Relaxed structures: F-43m ZnS(110) on F-43m CdTe(110)

3 cells of ZnS(110) on 2 of CdTe(110), with [1-1-2] along [001]; the film is strained by −0.8% and −0.8% in the plane and +0.7% along its normal. The learned potential PET-MAD placed the film on the substrate, for up to three pairs of terminations. DFT then relaxed up to 6 Å on each side of the interface, with the rest of the substrate held and the rest of the film rigid, and the same atoms of each slab alone.

The interface (20 Cd, 30 S, 20 Te and 30 Zn atoms), relaxed in r2SCAN+rVV10:
100
Lattice="0 6.5269 0 -9.2304 0 0 0 0 53.76" pbc="T T F"
Te -4.618 5.041 6.626
Te -0.002 5.041 6.626
Cd -6.927 3.733 7.432
Cd -2.311 3.733 7.432
Cd -4.616 6.459 9.046
Cd -0.001 6.459 9.046
Te -6.926 1.579 9.174
Te -2.31 1.579 9.174
Cd -6.923 3.264 11.436
Cd -2.308 3.264 11.436
Te -4.615 4.895 11.436
Te 0 4.895 11.436
Cd -4.615 0 13.744
Cd 0 0 13.744
Te -6.923 1.632 13.744
Te -2.308 1.632 13.744
Cd -6.923 3.264 16.051
Cd -2.308 3.264 16.051
Te -4.615 4.895 16.051
Te 0 4.895 16.051
Cd -4.615 0 18.359
Cd 0 0 18.359
Te -6.923 1.632 18.359
Te -2.308 1.632 18.359
Cd -6.923 3.264 20.667
Cd -2.308 3.264 20.667
Te -4.615 4.895 20.667
Te 0 4.895 20.667
Cd -4.615 0 22.974
Cd 0 0 22.974
Te -6.923 1.632 22.974
Te -2.308 1.632 22.974
Cd -2.372 3.391 25.093
Te -0.029 4.844 25.199
Cd -6.939 3.247 25.391
Te -4.627 4.978 25.405
Te -7.194 1.053 27.141
Cd -4.428 0.681 27.295
Cd -0.547 6.307 27.506
Te -2.052 2.113 27.572
S -7.985 3.646 29.673
S -1.775 5.503 29.728
Zn -7.163 1.526 29.775
S -4.864 1.223 29.92
Zn -1.002 3.317 29.853
Zn -3.935 5.772 30.331
S -7.946 0.245 31.621
Zn -7.31 4.538 31.642
Zn -1.001 0.085 31.67
S -1.786 2.27 31.744
Zn -4.077 2.286 31.794
S -4.944 4.426 31.794
Zn -7.239 1.236 33.602
S -7.957 3.444 33.611
Zn -1.031 3.388 33.638
S -1.807 5.575 33.602
S -4.912 1.21 33.665
Zn -4.127 5.567 33.663
S -7.973 0.144 35.54
Zn -1.058 0.132 35.539
Zn -4.135 2.308 35.539
S -1.819 2.319 35.54
Zn -7.212 4.483 35.539
S -4.896 4.495 35.54
Zn -7.212 1.22 37.451
S -4.896 1.232 37.451
S -7.973 3.407 37.451
Zn -1.058 3.395 37.451
Zn -4.135 5.571 37.451
S -1.819 5.583 37.451
S -7.973 0.144 39.363
Zn -1.058 0.132 39.363
Zn -4.135 2.308 39.363
S -1.819 2.319 39.363
Zn -7.212 4.483 39.363
S -4.896 4.495 39.363
Zn -7.212 1.22 41.274
S -4.896 1.232 41.275
S -7.973 3.407 41.275
Zn -1.058 3.395 41.274
Zn -4.135 5.571 41.274
S -1.819 5.583 41.275
Zn -1.051 0.142 43.156
S -7.96 0.16 43.208
Zn -4.127 2.317 43.156
S -1.807 2.336 43.208
Zn -7.204 4.493 43.156
S -4.883 4.511 43.208
S -4.896 1.233 45.071
S -7.973 3.409 45.071
S -1.82 5.584 45.071
Zn -7.217 1.216 45.18
Zn -1.063 3.391 45.18
Zn -4.14 5.567 45.18
Zn -0.84 0.447 46.567
Zn -3.916 2.622 46.567
Zn -6.993 4.798 46.567
S -7.916 0.228 47.139
S -1.763 2.403 47.139
S -4.84 4.579 47.139

The strained slab of F-43m ZnS(110) alone (30 S and 30 Zn atoms), relaxed in r2SCAN+rVV10:
60
Lattice="0 6.5269 0 -9.2304 0 0 0 0 30.72" pbc="T T F"
S -4.845 1.317 6.626
S -7.922 3.492 6.627
S -1.768 5.667 6.627
Zn -6.998 1.537 7.2
Zn -0.844 3.712 7.2
Zn -3.921 5.888 7.199
Zn -1.068 0.129 8.587
Zn -4.145 2.305 8.587
Zn -7.222 4.48 8.587
S -7.978 0.146 8.698
S -1.824 2.322 8.698
S -4.901 4.498 8.698
Zn -7.208 1.232 10.611
S -4.888 1.25 10.562
S -7.965 3.425 10.562
Zn -1.055 3.407 10.611
Zn -4.132 5.583 10.611
S -1.811 5.601 10.562
S -7.978 0.144 12.494
Zn -1.064 0.132 12.493
Zn -4.141 2.307 12.493
S -1.825 2.319 12.494
Zn -7.218 4.483 12.493
S -4.902 4.495 12.494
Zn -7.218 1.22 14.405
S -4.902 1.231 14.405
S -7.978 3.407 14.405
Zn -1.064 3.395 14.405
Zn -4.141 5.571 14.405
S -1.825 5.583 14.405
S -7.978 0.144 16.317
Zn -1.064 0.132 16.317
Zn -4.141 2.307 16.317
S -1.825 2.319 16.317
Zn -7.218 4.483 16.317
S -4.902 4.495 16.317
Zn -7.218 1.22 18.229
S -4.902 1.231 18.229
S -7.978 3.407 18.229
Zn -1.064 3.395 18.229
Zn -4.141 5.571 18.229
S -1.825 5.583 18.229
Zn -1.056 0.141 20.11
Zn -4.133 2.317 20.11
Zn -7.21 4.493 20.11
S -7.966 0.16 20.162
S -1.812 2.336 20.162
S -4.889 4.511 20.162
S -4.902 1.233 22.025
S -7.979 3.409 22.025
S -1.826 5.584 22.025
Zn -7.223 1.215 22.134
Zn -1.069 3.391 22.134
Zn -4.146 5.567 22.134
Zn -0.846 0.447 23.521
Zn -3.922 2.622 23.521
Zn -6.999 4.798 23.521
S -7.922 0.228 24.094
S -1.769 2.403 24.094
S -4.846 4.579 24.094
